Relaxed crystal structures

CuBeSe2 (I-42d), relaxed in r2SCAN:
{"group": "I-42d", "cell": {"a": 5.356, "c": 10.418}, "sites": [["Cu", "4a", 0, 0, 0], ["Be", "4b", 0, 0, 0.5], ["Se", "8d", 0.2721, 0.25, 0.125]]}

CuBeSe2 (I-42d), relaxed in PBEsol:
{"group": "I-42d", "cell": {"a": 5.309, "c": 10.362}, "sites": [["Cu", "4a", 0, 0, 0], ["Be", "4b", 0, 0, 0.5], ["Se", "8d", 0.2713, 0.25, 0.125]]}

CuRhSe2S2 (P21/c), relaxed in r2SCAN:
{"group": "P2_1/c", "cell": {"a": 6.262, "b": 5.788, "c": 5.816, "beta": 91.86}, "sites": [["Cu", "2a", 0, 0, 0], ["Rh", "2d", 0.5, 0, 0.5], ["S", "4e", 0.4107, 0.3881, 0.3861], ["Se", "4e", 0.117, 0.6085, 0.8862]]}

CuCoSe2S2 (P21/c), relaxed in r2SCAN:
{"group": "P2_1/c", "cell": {"a": 5.799, "b": 5.826, "c": 5.84, "beta": 90.51}, "sites": [["Cu", "2a", 0, 0, 0], ["Co", "2d", 0.5, 0, 0.5], ["Se", "4e", 0.3936, 0.3752, 0.374], ["S", "4e", 0.1137, 0.597, 0.9039]]}

CuNb2BSe2 (P3m1), relaxed in r2SCAN:
{"group": "P3m1", "cell": {"a": 3.462, "c": 9.509}, "sites": [["B", "1a", 0, 0, 0], ["Nb", "1b", "1/3", "2/3", 0.1217], ["Nb", "1c", "2/3", "1/3", 0.8757], ["Se", "1c", "2/3", "1/3", 0.3131], ["Se", "1b", "1/3", "2/3", 0.6949], ["Cu", "1b", "1/3", "2/3", 0.4526]]}

CuTi2BSe2 (P3m1), relaxed in r2SCAN:
{"group": "P3m1", "cell": {"a": 3.419, "c": 9.434}, "sites": [["B", "1a", 0, 0, 0], ["Ti", "1b", "1/3", "2/3", 0.1259], ["Ti", "1c", "2/3", "1/3", 0.869], ["Se", "1c", "2/3", "1/3", 0.3052], ["Se", "1b", "1/3", "2/3", 0.6978], ["Cu", "1b", "1/3", "2/3", 0.4533]]}

CuScTiBSe2 (P3m1), relaxed in r2SCAN:
{"group": "P3m1", "cell": {"a": 3.527, "c": 9.565}, "sites": [["B", "1a", 0, 0, 0], ["Sc", "1b", "1/3", "2/3", 0.1478], ["Ti", "1c", "2/3", "1/3", 0.8738], ["Se", "1c", "2/3", "1/3", 0.3339], ["Se", "1b", "1/3", "2/3", 0.709], ["Cu", "1b", "1/3", "2/3", 0.467]]}

CuNiSe4 (P21/c), relaxed in r2SCAN:
{"group": "P2_1/c", "cell": {"a": 6.077, "b": 6.068, "c": 6.059, "beta": 90.49}, "sites": [["Cu", "2a", 0, 0, 0], ["Ni", "2d", 0.5, 0, 0.5], ["Se", "4e", 0.3927, 0.3837, 0.384], ["Se", "4e", 0.1163, 0.6088, 0.8901]]}
